Relaxed structures from a DFT study of interstitial H next to interstitial H in Si2N2O (Cmc21)

They can include metastable forms and reference structures, such as a clean host or a free molecule. Learned potentials proposed many of the starting structures, and made any amorphous part.

A periodic cell (H2N64O32Si64, charge +2), relaxed in HSE06:
162
Lattice="-4.4433 -8.2584 -9.7141 4.4433 8.2584 -9.7141 13.33 2.7528 0" pbc="T T T"
N 6.386 2.072 -17.757
N 11.38 2.073 -17.751
N 1.943 -0.681 -17.747
O 8.88 1.152 -17.247
O 13.326 3.9 -17.207
Si 1.574 0.836 -17.013
Si 7.307 0.828 -17.005
Si 10.443 0.823 -17.024
Si 11.746 3.592 -17.018
N 2.513 -2.077 -15.331
N 1.953 0.681 -15.321
N 6.939 0.684 -15.331
N 10.821 0.676 -15.334
N 2.491 3.434 -15.326
N 6.386 3.435 -15.328
N 11.37 3.435 -15.326
O 8.888 -1.145 -14.815
O 4.443 1.594 -14.815
O 8.879 4.353 -14.812
O 0 -1.167 -14.736
Si 1.586 -0.836 -14.662
Si 11.744 1.921 -14.666
Si 7.315 -0.822 -14.58
Si 10.454 -0.846 -14.577
Si 2.884 1.94 -14.584
Si 6.018 1.928 -14.578
Si 7.303 4.682 -14.571
Si 10.44 4.697 -14.589
N 2.507 -3.44 -12.895
N 6.388 -3.426 -12.895
N 1.836 -0.756 -12.85
N 6.965 -0.668 -12.901
N 10.83 -0.684 -12.895
N 11.5 2 -12.852
N 2.513 2.058 -12.902
N 6.382 2.079 -12.905
N 6.935 4.828 -12.899
N 10.816 4.812 -12.906
N 15.274 7.57 -12.895
H 0.975 -1.222 -12.55
H 12.365 1.539 -12.557
O 0.003 -4.314 -12.382
O 4.46 -1.542 -12.415
O 8.885 1.217 -12.417
O 13.331 3.849 -12.374
O 4.444 3.901 -12.391
O 8.877 6.648 -12.385
Si -1.564 -4.692 -12.134
Si 1.57 -4.695 -12.136
Si 2.966 -2.005 -12.094
Si 6.049 -1.913 -12.15
Si 7.299 0.847 -12.15
Si 10.376 0.75 -12.095
Si 1.582 0.912 -12.089
Si 2.882 3.596 -12.137
Si 6.016 3.588 -12.144
Si 11.749 3.668 -12.092
Si 7.302 6.337 -12.141
Si 10.441 6.347 -12.138
N -1.942 -4.827 -10.465
N 1.947 -4.831 -10.468
N 6.934 -4.824 -10.468
N 2.493 -2.082 -10.465
N 6.39 -2.062 -10.476
N 1.968 0.68 -10.459
N 6.955 0.691 -10.477
N 10.839 0.672 -10.463
N 2.494 3.422 -10.473
N 6.388 3.435 -10.474
N 11.363 3.433 -10.46
N 6.934 6.189 -10.467
N 10.841 6.175 -10.475
N 11.379 8.931 -10.472
N 15.275 8.934 -10.468
O -0.001 -6.658 -9.96
O 4.44 -3.882 -9.974
O 0.001 -1.125 -10.043
O 8.891 -1.139 -9.971
O 4.456 1.596 -9.955
O 8.878 4.356 -9.955
O 13.331 7.096 -9.961
O 4.438 7.11 -9.946
Si -1.569 -6.342 -9.713
Si 1.57 -6.345 -9.712
Si 2.87 -3.603 -9.695
Si 6.015 -3.575 -9.723
Si 1.576 -0.829 -9.7
Si 7.317 -0.82 -9.718
Si 10.46 -0.849 -9.695
Si 2.897 1.934 -9.693
Si 6.027 1.929 -9.713
Si 11.756 1.925 -9.7
Si 7.305 4.679 -9.717
Si 10.437 4.689 -9.694
Si 6.009 7.43 -9.714
Si 11.762 7.426 -9.715
Si 14.9 7.425 -9.717
Si 16.197 10.181 -9.717
N -1.947 -6.183 -8.039
N 2.495 -3.435 -8.035
N 6.384 -3.425 -8.048
N 1.933 -0.686 -8.039
N 6.942 -0.674 -8.047
N 10.835 -0.681 -8.034
N 2.503 2.07 -8.033
N 6.399 2.076 -8.042
N 11.4 2.066 -8.038
N 6.938 4.826 -8.042
N 10.833 4.823 -8.033
N 11.385 7.575 -8.044
N 15.278 7.573 -8.043
O -0.001 -4.354 -7.527
O 4.438 -1.597 -7.533
O 8.894 1.154 -7.532
O 4.445 3.906 -7.523
O 13.332 3.906 -7.539
O 8.894 6.658 -7.53
Si -1.568 -4.674 -7.283
Si 1.568 -4.68 -7.284
Si 2.87 -1.925 -7.279
Si 6.011 -1.911 -7.295
Si 1.57 0.831 -7.279
Si 7.322 0.833 -7.287
Si 10.46 0.828 -7.277
Si 2.876 3.581 -7.282
Si 6.017 3.58 -7.287
Si 11.764 3.584 -7.279
Si 7.329 6.331 -7.308
Si 10.466 6.336 -7.282
N 2.494 -2.069 -5.611
N 6.392 -2.069 -5.621
N 1.945 0.682 -5.611
N 6.943 0.682 -5.615
N 10.835 0.681 -5.609
N 2.504 3.435 -5.607
N 6.389 3.435 -5.61
N 11.387 3.433 -5.611
N 10.836 6.19 -5.61
O 8.886 -1.156 -5.095
O -0.001 -1.149 -5.097
O 4.445 1.604 -5.102
O 8.895 4.361 -5.095
Si 1.568 -0.827 -4.853
Si 7.316 -0.824 -4.86
Si 10.454 -0.824 -4.855
Si 2.875 1.918 -4.855
Si 6.015 1.919 -4.86
Si 11.76 1.924 -4.851
Si 7.328 4.657 -4.864
Si 10.47 4.678 -4.857
N 1.943 -0.676 -3.182
N 6.933 -0.69 -3.188
N 2.503 2.071 -3.18
N 6.384 2.067 -3.184
N 11.377 2.073 -3.181
O 8.882 1.139 -2.675
O 13.327 3.91 -2.668
Si 1.567 0.829 -2.424
Si 7.312 0.821 -2.428
Si 10.454 0.828 -2.427
Si 11.757 3.58 -2.427
N 1.942 0.682 -0.75

A periodic cell (H2N64O32Si64), relaxed in HSE06:
162
Lattice="-4.4433 -8.2584 -9.7141 4.4433 8.2584 -9.7141 13.33 2.7528 0" pbc="T T T"
N 1.964 -0.673 -17.755
N 6.39 2.072 -17.756
N 11.377 2.074 -17.758
O 8.885 1.149 -17.232
O 13.329 3.892 -17.238
Si 1.573 0.829 -16.998
Si 7.312 0.828 -16.999
Si 10.458 0.828 -17.002
Si 11.756 3.58 -17
N 2.493 -2.07 -15.329
N 1.949 0.682 -15.327
N 6.931 0.678 -15.328
N 10.839 0.676 -15.332
N 2.492 3.434 -15.326
N 6.396 3.43 -15.326
N 11.377 3.432 -15.329
O 0 -1.143 -14.816
O 8.885 -1.142 -14.809
O 4.441 1.61 -14.805
O 8.888 4.363 -14.805
Si 1.572 -0.827 -14.575
Si 7.312 -0.828 -14.57
Si 10.459 -0.83 -14.573
Si 2.868 1.927 -14.57
Si 6.015 1.924 -14.569
Si 11.756 1.922 -14.577
Si 7.314 4.675 -14.568
Si 10.462 4.679 -14.572
N 2.488 -3.431 -12.9
N 6.394 -3.429 -12.897
N 1.949 -0.684 -12.905
N 6.933 -0.678 -12.899
N 10.837 -0.682 -12.902
N 2.485 2.075 -12.901
N 6.395 2.074 -12.898
N 11.379 2.067 -12.907
N 6.934 4.826 -12.898
N 10.847 4.826 -12.903
N 15.28 7.582 -12.898
O -0.003 -4.362 -12.377
O 4.441 -1.609 -12.378
O 8.887 1.142 -12.377
O 4.44 3.892 -12.37
O 8.893 6.641 -12.374
O 13.33 3.887 -12.343
Si -1.576 -4.678 -12.142
Si 1.571 -4.676 -12.142
Si 2.868 -1.927 -12.142
Si 6.014 -1.923 -12.14
Si 1.582 0.819 -12.142
Si 7.313 0.829 -12.141
Si 10.461 0.824 -12.144
Si 2.864 3.58 -12.14
Si 6.016 3.581 -12.14
Si 11.748 3.57 -12.144
Si 7.318 6.331 -12.139
Si 10.469 6.332 -12.142
N -1.961 -4.826 -10.472
N 1.947 -4.823 -10.47
N 6.943 -4.817 -10.469
N 2.487 -2.082 -10.472
N 6.391 -2.069 -10.469
N 2.002 0.656 -10.485
N 6.933 0.683 -10.47
N 10.845 0.671 -10.474
N 2.472 3.43 -10.471
N 6.402 3.436 -10.471
N 11.33 3.408 -10.487
N 6.937 6.189 -10.469
N 10.859 6.182 -10.472
N 11.337 8.945 -10.481
N 15.321 8.947 -10.479
O 4.445 -3.898 -9.951
H 13.33 4.911 -10.007
O 13.33 7.262 -9.99
O -0.013 -6.636 -9.944
O 0.001 -1.111 -9.95
O 8.882 -1.14 -9.948
O 4.448 1.632 -9.943
O 8.885 4.381 -9.938
O 4.455 7.125 -9.94
Si -1.584 -6.327 -9.711
Si 1.559 -6.325 -9.713
Si 2.87 -3.584 -9.713
Si 6.017 -3.577 -9.713
Si 1.582 -0.829 -9.715
Si 7.309 -0.824 -9.712
Si 10.456 -0.829 -9.713
Si 2.871 1.924 -9.714
Si 6.023 1.932 -9.711
Si 11.749 1.924 -9.716
Si 7.311 4.685 -9.71
Si 10.462 4.677 -9.714
Si 6.027 7.437 -9.711
Si 11.748 7.454 -9.721
Si 14.911 7.455 -9.721
Si 16.214 10.194 -9.713
H 13.331 4.909 -9.272
N -1.958 -6.18 -8.04
N 2.494 -3.437 -8.041
N 6.397 -3.43 -8.042
N 1.956 -0.685 -8.041
N 6.932 -0.676 -8.041
N 10.837 -0.68 -8.042
N 2.481 2.066 -8.043
N 6.4 2.078 -8.041
N 11.376 2.07 -8.043
N 6.926 4.831 -8.042
N 10.854 4.821 -8.043
N 11.383 7.578 -8.045
N 15.276 7.577 -8.045
O -0.001 -4.361 -7.52
O 4.443 -1.613 -7.519
O 8.888 1.142 -7.521
O 4.437 3.888 -7.526
O 8.893 6.637 -7.526
O 13.332 3.863 -7.442
Si -1.574 -4.676 -7.283
Si 1.572 -4.68 -7.283
Si 2.871 -1.931 -7.283
Si 6.017 -1.924 -7.284
Si 1.585 0.814 -7.269
Si 7.314 0.83 -7.284
Si 10.46 0.825 -7.283
Si 2.863 3.576 -7.288
Si 6.012 3.583 -7.285
Si 11.749 3.568 -7.27
Si 7.318 6.334 -7.285
Si 10.468 6.328 -7.287
N 2.489 -2.079 -5.612
N 6.397 -2.072 -5.613
N 1.976 0.668 -5.605
N 6.937 0.683 -5.613
N 10.842 0.677 -5.613
N 2.487 3.428 -5.616
N 6.393 3.437 -5.616
N 11.358 3.425 -5.606
N 10.841 6.182 -5.614
O 0.001 -1.134 -5.087
O 8.887 -1.142 -5.095
O 4.449 1.617 -5.094
O 8.882 4.368 -5.09
Si 1.577 -0.832 -4.85
Si 7.314 -0.825 -4.857
Si 10.46 -0.827 -4.855
Si 2.877 1.925 -4.853
Si 6.022 1.93 -4.858
Si 11.755 1.924 -4.852
Si 7.309 4.682 -4.857
Si 10.455 4.679 -4.852
N 1.956 -0.682 -3.18
N 6.937 -0.676 -3.186
N 2.494 2.072 -3.184
N 6.399 2.08 -3.189
N 11.377 2.077 -3.184
O 13.332 3.895 -2.671
O 8.886 1.148 -2.646
Si 1.575 0.827 -2.428
Si 7.31 0.833 -2.427
Si 10.463 0.832 -2.425
Si 11.758 3.584 -2.428
N 1.951 0.683 -0.757

A periodic cell (H2N64O32Si64, charge +2), relaxed in DD-r2SCAN (31.1% exact exchange):
162
Lattice="-4.4162 -8.2106 -9.6588 4.4162 8.2106 -9.6588 13.2486 2.7369 0" pbc="T T T"
N 6.342 2.057 -17.653
N 1.926 -0.68 -17.643
N 11.316 2.058 -17.647
O 8.825 1.146 -17.151
O 13.245 3.879 -17.112
Si 1.564 0.831 -16.915
Si 7.264 0.823 -16.907
Si 10.379 0.817 -16.926
Si 11.675 3.571 -16.92
N 2.502 -2.064 -15.241
N 1.935 0.677 -15.23
N 6.902 0.681 -15.241
N 10.75 0.672 -15.244
N 2.481 3.414 -15.235
N 6.342 3.416 -15.238
N 11.306 3.415 -15.235
O 0 -1.163 -14.653
O 8.833 -1.142 -14.734
O 4.416 1.582 -14.733
O 8.825 4.325 -14.73
Si 1.576 -0.833 -14.576
Si 11.673 1.907 -14.58
Si 7.272 -0.819 -14.496
Si 10.389 -0.844 -14.494
Si 2.867 1.927 -14.5
Si 5.98 1.915 -14.494
Si 7.259 4.652 -14.487
Si 10.375 4.667 -14.505
N 2.497 -3.422 -12.819
N 6.343 -3.409 -12.819
N 1.822 -0.755 -12.775
N 6.928 -0.667 -12.825
N 10.759 -0.683 -12.819
N 2.502 2.042 -12.826
N 11.433 1.985 -12.777
N 6.337 2.063 -12.829
N 6.898 4.797 -12.823
N 10.746 4.781 -12.83
N 15.175 7.523 -12.819
H 0.967 -1.22 -12.475
H 12.292 1.525 -12.482
O 0.003 -4.286 -12.313
O 4.433 -1.532 -12.346
O 8.83 1.212 -12.348
O 13.249 3.823 -12.307
O 4.417 3.878 -12.324
O 8.823 6.61 -12.318
Si -1.554 -4.665 -12.064
Si 1.559 -4.667 -12.066
Si 6.011 -1.901 -12.08
Si 7.256 0.842 -12.08
Si 2.865 3.574 -12.067
Si 5.978 3.566 -12.074
Si 7.258 6.3 -12.071
Si 10.377 6.309 -12.068
Si 2.949 -1.993 -12.025
Si 10.312 0.747 -12.025
Si 1.571 0.904 -12.021
Si 11.677 3.644 -12.023
N -1.925 -4.798 -10.403
N 1.93 -4.802 -10.406
N 6.897 -4.795 -10.406
N 2.483 -2.069 -10.404
N 6.346 -2.049 -10.414
N 1.951 0.677 -10.398
N 6.918 0.688 -10.415
N 10.768 0.669 -10.402
N 2.484 3.403 -10.41
N 6.343 3.416 -10.411
N 11.299 3.414 -10.399
N 10.769 6.14 -10.413
N 6.897 6.154 -10.405
N 11.315 8.88 -10.409
N 15.176 8.884 -10.406
O 0.001 -1.122 -9.989
O -0.001 -6.622 -9.906
O 4.413 -3.863 -9.92
O 8.837 -1.136 -9.916
O 4.429 1.582 -9.901
O 8.824 4.326 -9.901
O 4.411 7.066 -9.892
O 13.25 7.051 -9.907
Si -1.559 -6.307 -9.657
Si 1.56 -6.31 -9.656
Si 5.978 -3.556 -9.667
Si 7.274 -0.817 -9.661
Si 5.989 1.916 -9.657
Si 7.261 4.65 -9.661
Si 5.972 7.385 -9.658
Si 11.691 7.381 -9.659
Si 14.808 7.38 -9.66
Si 16.099 10.121 -9.661
Si 2.853 -3.584 -9.639
Si 1.566 -0.826 -9.644
Si 10.396 -0.846 -9.638
Si 2.88 1.92 -9.638
Si 11.685 1.912 -9.644
Si 10.373 4.659 -9.638
N -1.93 -6.15 -7.991
N 2.485 -3.418 -7.987
N 6.34 -3.409 -7.999
N 1.915 -0.686 -7.991
N 6.905 -0.673 -7.999
N 10.763 -0.68 -7.986
N 2.493 2.054 -7.985
N 6.355 2.061 -7.994
N 11.337 2.051 -7.99
N 6.901 4.795 -7.994
N 10.761 4.791 -7.985
N 11.321 7.528 -7.995
N 15.179 7.525 -7.994
O -0.001 -4.327 -7.487
O 4.41 -1.586 -7.492
O 8.84 1.148 -7.492
O 4.418 3.884 -7.483
O 13.251 3.885 -7.498
O 8.84 6.621 -7.489
Si 5.973 -1.9 -7.253
Si 7.285 6.293 -7.265
Si 1.558 -4.653 -7.241
Si -1.558 -4.647 -7.24
Si 2.853 -1.915 -7.236
Si 1.559 0.826 -7.236
Si 7.278 0.828 -7.245
Si 10.396 0.823 -7.235
Si 2.859 3.56 -7.24
Si 5.979 3.559 -7.245
Si 11.693 3.563 -7.236
Si 10.401 6.299 -7.24
N 2.483 -2.056 -5.576
N 6.347 -2.057 -5.586
N 1.928 0.679 -5.576
N 6.906 0.679 -5.58
N 10.764 0.677 -5.574
N 2.494 3.416 -5.573
N 6.345 3.416 -5.576
N 11.323 3.414 -5.576
N 10.765 6.155 -5.575
O 8.831 -1.153 -5.068
O -0.001 -1.146 -5.07
O 4.417 1.591 -5.076
O 8.841 4.332 -5.069
Si 1.557 -0.824 -4.824
Si 7.272 -0.822 -4.832
Si 10.39 -0.821 -4.826
Si 2.858 1.905 -4.827
Si 5.977 1.906 -4.831
Si 11.688 1.911 -4.823
Si 7.284 4.629 -4.835
Si 10.405 4.649 -4.829
N 1.926 -0.676 -3.161
N 6.896 -0.689 -3.167
N 2.493 2.056 -3.16
N 6.339 2.053 -3.163
N 11.312 2.058 -3.16
O 8.827 1.134 -2.662
O 13.246 3.889 -2.655
Si 1.557 0.824 -2.41
Si 7.268 0.816 -2.414
Si 10.389 0.823 -2.413
Si 11.686 3.56 -2.412
N 1.925 0.679 -0.743

A periodic cell (H2N64O32Si64), relaxed in DD-r2SCAN (31.1% exact exchange):
162
Lattice="-4.4162 -8.2106 -9.6588 4.4162 8.2106 -9.6588 13.2486 2.7369 0" pbc="T T T"
N 1.947 -0.673 -17.654
N 6.345 2.056 -17.655
N 11.313 2.058 -17.656
O 8.83 1.144 -17.14
O 13.248 3.869 -17.145
Si 1.562 0.824 -16.903
Si 7.267 0.822 -16.904
Si 10.392 0.822 -16.907
Si 11.684 3.558 -16.905
N 2.483 -2.058 -15.242
N 1.931 0.678 -15.239
N 6.894 0.674 -15.241
N 10.767 0.672 -15.245
N 2.482 3.414 -15.238
N 6.351 3.41 -15.239
N 11.313 3.412 -15.242
O -0.001 -1.141 -14.738
O 8.83 -1.139 -14.73
O 4.414 1.596 -14.726
O 8.833 4.333 -14.725
Si 1.561 -0.825 -14.494
Si 7.267 -0.826 -14.489
Si 10.393 -0.828 -14.492
Si 2.851 1.913 -14.489
Si 5.977 1.91 -14.488
Si 11.685 1.908 -14.496
Si 7.269 4.645 -14.487
Si 10.397 4.649 -14.491
N 2.477 -3.415 -12.827
N 6.349 -3.413 -12.823
N 1.931 -0.684 -12.831
N 6.895 -0.678 -12.825
N 10.765 -0.682 -12.829
N 2.474 2.059 -12.828
N 6.35 2.058 -12.825
N 11.315 2.051 -12.833
N 6.896 4.794 -12.824
N 10.776 4.794 -12.83
N 15.181 7.534 -12.825
O -0.003 -4.336 -12.311
O 4.413 -1.599 -12.313
O 8.833 1.136 -12.312
O 4.412 3.87 -12.303
O 13.248 3.866 -12.273
O 8.839 6.603 -12.308
Si -1.566 -4.653 -12.074
Si 1.56 -4.65 -12.075
Si 2.85 -1.917 -12.075
Si 5.976 -1.913 -12.073
Si 1.572 0.813 -12.074
Si 7.269 0.823 -12.074
Si 10.396 0.818 -12.077
Si 11.677 3.548 -12.076
Si 2.846 3.558 -12.073
Si 5.977 3.559 -12.072
Si 7.274 6.294 -12.072
Si 10.405 6.294 -12.075
N -1.944 -4.798 -10.413
N 1.93 -4.796 -10.411
N 6.906 -4.789 -10.41
N 2.476 -2.071 -10.412
N 6.345 -2.056 -10.409
N 1.986 0.651 -10.425
N 6.896 0.679 -10.41
N 10.773 0.666 -10.414
N 2.459 3.409 -10.412
N 6.358 3.417 -10.411
N 11.263 3.388 -10.427
N 10.789 6.145 -10.413
N 6.9 6.154 -10.41
N 11.271 8.894 -10.422
N 15.223 8.895 -10.42
O -0.014 -6.602 -9.893
O 4.417 -3.88 -9.899
O 0 -1.106 -9.898
O 8.827 -1.138 -9.897
O 4.421 1.62 -9.892
O 8.83 4.353 -9.886
H 13.248 4.881 -9.949
O 4.428 7.08 -9.888
O 13.248 7.22 -9.942
Si -1.575 -6.293 -9.658
Si 1.547 -6.291 -9.659
Si 2.853 -3.567 -9.659
Si 5.979 -3.559 -9.66
Si 1.572 -0.827 -9.661
Si 7.265 -0.822 -9.658
Si 10.391 -0.827 -9.659
Si 2.855 1.91 -9.66
Si 5.985 1.919 -9.657
Si 11.677 1.91 -9.662
Si 10.397 4.647 -9.66
Si 7.267 4.655 -9.656
Si 5.989 7.391 -9.657
Si 11.677 7.409 -9.668
Si 14.819 7.41 -9.668
Si 16.116 10.133 -9.659
H 13.249 4.893 -9.221
N -1.942 -6.148 -7.994
N 2.484 -3.422 -7.995
N 6.352 -3.415 -7.996
N 1.938 -0.686 -7.995
N 6.894 -0.676 -7.995
N 10.765 -0.68 -7.996
N 2.469 2.05 -7.997
N 6.356 2.062 -7.995
N 11.311 2.053 -7.997
N 6.888 4.8 -7.996
N 10.784 4.789 -7.998
N 11.319 7.53 -7.999
N 15.175 7.529 -7.999
O -0.001 -4.336 -7.482
O 4.416 -1.603 -7.481
O 8.833 1.135 -7.484
O 4.408 3.865 -7.488
O 8.839 6.597 -7.489
O 13.25 3.839 -7.403
Si -1.564 -4.65 -7.243
Si 1.561 -4.654 -7.243
Si 2.854 -1.922 -7.243
Si 5.979 -1.914 -7.244
Si 1.574 0.807 -7.229
Si 7.27 0.824 -7.244
Si 10.395 0.819 -7.243
Si 11.678 3.546 -7.23
Si 2.845 3.554 -7.248
Si 5.974 3.561 -7.246
Si 7.274 6.296 -7.245
Si 10.404 6.29 -7.248
N 2.479 -2.068 -5.58
N 6.352 -2.06 -5.581
N 1.959 0.664 -5.573
N 6.9 0.679 -5.581
N 10.77 0.673 -5.581
N 2.476 3.408 -5.584
N 6.348 3.418 -5.584
N 11.292 3.405 -5.574
N 10.769 6.146 -5.582
O 0.001 -1.132 -5.064
O 8.833 -1.14 -5.072
O 4.422 1.603 -5.07
O 8.827 4.338 -5.067
Si 1.567 -0.83 -4.824
Si 7.27 -0.823 -4.831
Si 10.395 -0.825 -4.829
Si 2.86 1.911 -4.827
Si 5.984 1.917 -4.832
Si 11.684 1.91 -4.826
Si 10.389 4.649 -4.826
Si 7.265 4.652 -4.831
N 1.939 -0.682 -3.162
N 6.9 -0.676 -3.168
N 2.484 2.056 -3.166
N 6.354 2.064 -3.171
N 11.312 2.061 -3.166
O 13.25 3.873 -2.661
O 8.832 1.142 -2.634
Si 1.564 0.821 -2.416
Si 7.265 0.827 -2.414
Si 10.398 0.826 -2.412
Si 11.687 3.562 -2.416
N 1.933 0.68 -0.753

A periodic cell (H2N64O32Si64, charge +2), relaxed in r2SCAN:
162
Lattice="-4.4423 -8.2515 -9.7119 4.4423 8.2515 -9.7119 13.327 2.7505 0" pbc="T T T"
N 1.93 -0.685 -17.738
N 6.371 2.065 -17.747
N 11.39 2.066 -17.741
O 8.877 1.17 -17.255
O 13.323 3.917 -17.216
Si 1.571 0.837 -17.007
Si 7.308 0.829 -16.999
Si 10.438 0.823 -17.018
Si 11.747 3.59 -17.012
N 2.526 -2.073 -15.322
N 1.939 0.682 -15.311
N 6.951 0.686 -15.321
N 10.804 0.678 -15.325
N 2.504 3.433 -15.316
N 6.372 3.435 -15.318
N 11.381 3.435 -15.316
O 8.885 -1.167 -14.824
O 4.442 1.571 -14.823
O 8.877 4.328 -14.82
O 0 -1.189 -14.743
Si 1.584 -0.84 -14.657
Si 11.743 1.915 -14.66
Si 7.316 -0.825 -14.575
Si 10.448 -0.85 -14.572
Si 2.886 1.934 -14.579
Si 6.014 1.923 -14.573
Si 7.304 4.674 -14.566
Si 10.435 4.688 -14.583
N 2.52 -3.442 -12.887
N 6.373 -3.428 -12.887
N 6.977 -0.673 -12.892
N 10.814 -0.689 -12.886
N 2.526 2.051 -12.893
N 6.367 2.071 -12.896
N 6.947 4.819 -12.89
N 10.8 4.803 -12.897
N 15.258 7.558 -12.886
N 1.828 -0.759 -12.843
N 11.505 1.994 -12.845
H 0.967 -1.229 -12.538
H 12.37 1.53 -12.545
O 0.003 -4.291 -12.389
O 4.459 -1.523 -12.422
O 8.883 1.234 -12.425
O 4.444 3.917 -12.401
O 13.328 3.862 -12.383
O 8.875 6.662 -12.394
Si -1.561 -4.687 -12.129
Si 1.567 -4.689 -12.131
Si 2.97 -2.002 -12.09
Si 6.045 -1.909 -12.145
Si 7.3 0.848 -12.145
Si 10.369 0.751 -12.09
Si 1.579 0.912 -12.085
Si 2.885 3.594 -12.132
Si 6.012 3.586 -12.14
Si 11.748 3.665 -12.087
Si 7.303 6.333 -12.136
Si 10.436 6.343 -12.133
N -1.929 -4.821 -10.457
N 1.934 -4.825 -10.459
N 6.946 -4.817 -10.46
N 2.506 -2.077 -10.457
N 6.376 -2.057 -10.468
N 1.955 0.683 -10.45
N 6.967 0.693 -10.469
N 10.824 0.673 -10.455
N 2.508 3.423 -10.464
N 6.373 3.435 -10.465
N 11.374 3.433 -10.452
N 6.945 6.186 -10.459
N 10.824 6.173 -10.466
N 11.39 8.926 -10.463
N 15.258 8.93 -10.46
O 0.001 -1.144 -10.052
O -0.001 -6.674 -9.969
O 4.439 -3.901 -9.982
O 8.889 -1.16 -9.978
O 4.455 1.572 -9.963
O 8.876 4.33 -9.964
O 4.437 7.083 -9.955
O 13.328 7.068 -9.97
Si -1.566 -6.341 -9.709
Si 1.567 -6.344 -9.708
Si 2.872 -3.604 -9.69
Si 6.012 -3.576 -9.719
Si 10.455 -0.852 -9.69
Si 1.574 -0.832 -9.696
Si 7.318 -0.823 -9.713
Si 2.9 1.929 -9.689
Si 6.023 1.924 -9.709
Si 11.756 1.92 -9.695
Si 7.306 4.671 -9.713
Si 10.431 4.681 -9.689
Si 6.005 7.42 -9.71
Si 11.762 7.416 -9.71
Si 14.894 7.415 -9.712
Si 16.196 10.169 -9.713
N -1.933 -6.183 -8.031
N 2.507 -3.438 -8.027
N 6.37 -3.427 -8.04
N 1.919 -0.691 -8.032
N 6.953 -0.678 -8.04
N 10.819 -0.686 -8.026
N 2.515 2.063 -8.025
N 6.385 2.07 -8.035
N 11.411 2.059 -8.031
N 6.949 4.817 -8.034
N 10.817 4.813 -8.026
N 11.396 7.564 -8.036
N 15.261 7.561 -8.035
O -0.001 -4.33 -7.537
O 4.437 -1.577 -7.542
O 8.892 1.171 -7.542
O 4.444 3.921 -7.533
O 13.329 3.922 -7.548
O 8.892 6.672 -7.54
Si -1.565 -4.669 -7.279
Si 1.565 -4.675 -7.28
Si 2.872 -1.923 -7.275
Si 6.007 -1.908 -7.291
Si 1.567 0.832 -7.275
Si 7.323 0.834 -7.283
Si 10.455 0.829 -7.273
Si 2.878 3.58 -7.278
Si 6.013 3.579 -7.283
Si 11.765 3.582 -7.275
Si 7.33 6.327 -7.304
Si 10.461 6.333 -7.278
N 2.506 -2.064 -5.604
N 6.377 -2.065 -5.614
N 1.932 0.684 -5.604
N 6.955 0.685 -5.608
N 10.82 0.683 -5.602
N 2.516 3.435 -5.6
N 6.375 3.435 -5.603
N 11.398 3.433 -5.604
N 10.82 6.188 -5.602
O -0.001 -1.17 -5.107
O 8.884 -1.176 -5.105
O 4.444 1.582 -5.113
O 8.894 4.335 -5.105
Si 7.317 -0.828 -4.857
Si 10.449 -0.827 -4.851
Si 2.877 1.913 -4.852
Si 6.01 1.914 -4.856
Si 7.329 4.65 -4.861
Si 10.465 4.671 -4.854
Si 1.565 -0.83 -4.85
Si 11.76 1.918 -4.848
N 1.93 -0.681 -3.175
N 6.944 -0.695 -3.181
N 2.516 2.064 -3.174
N 6.369 2.06 -3.177
N 11.387 2.067 -3.175
O 8.879 1.157 -2.686
O 13.324 3.926 -2.679
Si 1.564 0.829 -2.422
Si 7.313 0.821 -2.426
Si 10.449 0.828 -2.425
Si 11.758 3.579 -2.424
N 1.928 0.684 -0.744
